Relaxed point defects in HfTi4N4 (I4/m)

Each is one defect in a periodic cell, named by the atoms that it adds and removes. Nearby atoms may have rearranged, and its site needn't be the most stable one. Unless it was free, the lattice is the bulk crystal's, which may come from another functional.

One N vacancy (Hf8N31Ti32), relaxed in r2SCAN:
71
Lattice="-6.8338 6.8338 0 -6.8338 -6.8338 0 6.8338 0 8.4413" pbc="T T T"
N -7.54 -4.757 0
Ti -5.547 -4.271 0
Ti -8.17 -2.683 0
Ti -10.993 -1.27 0
Ti -4.068 -1.208 0
N -8.921 -0.703 0
N -2.086 -0.682 0
Hf -6.83 0.001 0
N -11.587 0.679 0
N -4.75 0.719 0
Ti -9.5 1.253 0
Ti -2.683 1.304 0
N -7.521 2.063 0
Ti -5.572 2.683 0
Ti -8.076 4.129 0
N -6.129 4.746 0
Hf -6.85 6.815 0
Hf -3.432 -3.411 2.014
Ti -4.677 -6.11 2.11
N -5.501 -4.105 2.096
N -8.163 -2.712 2.115
N -1.336 -2.721 2.111
Ti -6.093 -2.128 2.139
N -4.131 -1.332 2.094
Ti -8.964 -0.752 2.103
Ti -2.171 -0.727 2.107
Ti -4.693 0.733 2.107
N -9.549 1.333 2.114
N -2.718 1.336 2.118
Ti -7.567 2.144 2.113
Ti -0.719 2.182 2.089
N -5.502 2.714 2.122
Hf -3.419 3.418 2.115
Ti -6.106 4.672 2.109
N -4.112 5.5 2.124
Ti -2.681 -5.572 4.217
Ti -5.573 -4.15 4.203
Ti -1.268 -2.676 4.216
N -6.134 -2.089 4.218
N 0.699 -2.089 4.223
Ti -4.152 -1.26 4.2
N -8.919 -0.7 4.227
N -2.085 -0.7 4.214
Hf -6.834 0.007 4.229
Hf 0 0.007 4.212
N -4.744 0.707 4.227
N 2.09 0.707 4.214
Ti -2.681 1.262 4.225
N -7.54 2.088 4.226
N -0.706 2.088 4.215
Ti -5.573 2.684 4.239
Ti -1.268 4.158 4.225
Ti -4.152 5.574 4.241
N -2.718 -5.498 6.324
Hf -3.419 -3.416 6.326
N -1.329 -2.712 6.327
Ti -6.106 -2.162 6.333
Ti 0.741 -2.128 6.302
N -4.112 -1.334 6.317
N 2.703 -1.332 6.347
Ti -2.13 -0.752 6.338
Ti -4.677 0.724 6.331
Ti 2.141 0.733 6.334
N -2.715 1.333 6.327
Ti -0.734 2.144 6.328
N -5.501 2.729 6.345
N 1.332 2.714 6.32
N -1.336 4.113 6.33
Ti -2.171 6.106 6.335
Ti -0.719 -4.652 6.352
Hf -3.432 3.423 6.428
